Relaxed crystal structures

La2NiO3F2 (Cccm), relaxed in r2SCAN:
{"group": "Cccm", "cell": {"a": 5.795, "b": 12.944, "c": 5.637}, "sites": [["La", "8l", 0.2157, 0.8908, 0], ["Ni", "4e", 0.25, 0.25, 0], ["O", "4a", 0, 0, 0.25], ["O", "8h", 0, 0.2278, 0.25], ["F", "8l", 0.1389, 0.4093, 0]]}

LaThOF5 (P-6m2), relaxed in r2SCAN:
{"group": "P-6m2", "cell": {"a": 4.066, "c": 7.424}, "sites": [["La", "1c", "1/3", "2/3", 0], ["Th", "1f", "2/3", "1/3", 0.5], ["O", "1b", 0, 0, 0.5], ["F", "1a", 0, 0, 0], ["F", "2h", "1/3", "2/3", 0.3269], ["F", "2i", "2/3", "1/3", 0.1707]]}

LaUOF5 (P-6m2), relaxed in r2SCAN:
{"group": "P-6m2", "cell": {"a": 4.024, "c": 7.37}, "sites": [["La", "1c", "1/3", "2/3", 0], ["U", "1f", "2/3", "1/3", 0.5], ["O", "1b", 0, 0, 0.5], ["F", "1a", 0, 0, 0], ["F", "2h", "1/3", "2/3", 0.3307], ["F", "2i", "2/3", "1/3", 0.173]]}

LaLuF6 (Pmc21), relaxed in r2SCAN:
{"group": "Pmc2_1", "cell": {"a": 7.025, "b": 4.679, "c": 6.424}, "sites": [["Lu", "2a", 0, 0.7929, 0.36], ["La", "2b", 0.5, 0.7049, 0.6335], ["F", "2a", 0, 0.3952, 0.543], ["F", "2b", 0.5, 0.1807, 0.4898], ["F", "4c", 0.1751, 0.0921, 0.1539], ["F", "4c", 0.2992, 0.3733, 0.8327]]}

LaPuOF5 (P-6m2), relaxed in r2SCAN:
{"group": "P-6m2", "cell": {"a": 4.018, "c": 7.285}, "sites": [["La", "1c", "1/3", "2/3", 0], ["Pu", "1f", "2/3", "1/3", 0.5], ["O", "1b", 0, 0, 0.5], ["F", "1a", 0, 0, 0], ["F", "2h", "1/3", "2/3", 0.3319], ["F", "2i", "2/3", "1/3", 0.1762]]}

LaPaOF5 (Amm2), relaxed in r2SCAN:
{"group": "Amm2", "cell": {"a": 7.394, "b": 4.054, "c": 7.009}, "sites": [["La", "2a", 0, 0, 0], ["Pa", "2b", 0.5, 0, 0.311], ["O", "2b", 0.5, 0, 0.6693], ["F", "2a", 0, 0, 0.6666], ["F", "4c", 0.1722, 0, 0.3334], ["F", "4c", 0.3281, 0, 0.0035]]}

SrLaF5 (I41md), relaxed in r2SCAN:
{"group": "I4_1md", "cell": {"a": 5.927, "c": 11.088}, "sites": [["La", "4a", 0, 0, 0], ["Sr", "4a", 0, 0, 0.4626], ["F", "4a", 0, 0, 0.2288], ["F", "16c", 0.2386, 0.2842, 0.1037]]}

La2OF4 (Cc), relaxed in r2SCAN:
{"group": "Cc", "cell": {"a": 8.315, "b": 8.365, "c": 6.942, "beta": 126.53}, "sites": [["La", "4a", 0, 0.107, 0], ["La", "4a", 0.0062, 0.3641, 0.5587], ["O", "4a", 0.1492, 0.1089, 0.7828], ["F", "4a", 0.1102, 0.3571, 0.2746], ["F", "4a", 0.2556, 0.3871, 0.0254], ["F", "4a", 0.3709, 0.122, 0.2908], ["F", "4a", 0.3889, 0.3543, 0.7677]]}

BaLaF5 (I41md), relaxed in r2SCAN:
{"group": "I4_1md", "cell": {"a": 6.154, "c": 11.226}, "sites": [["La", "4a", 0, 0, 0], ["Ba", "4a", 0, 0, 0.4647], ["F", "4a", 0, 0, 0.2291], ["F", "16c", 0.2201, 0.2841, 0.1026]]}
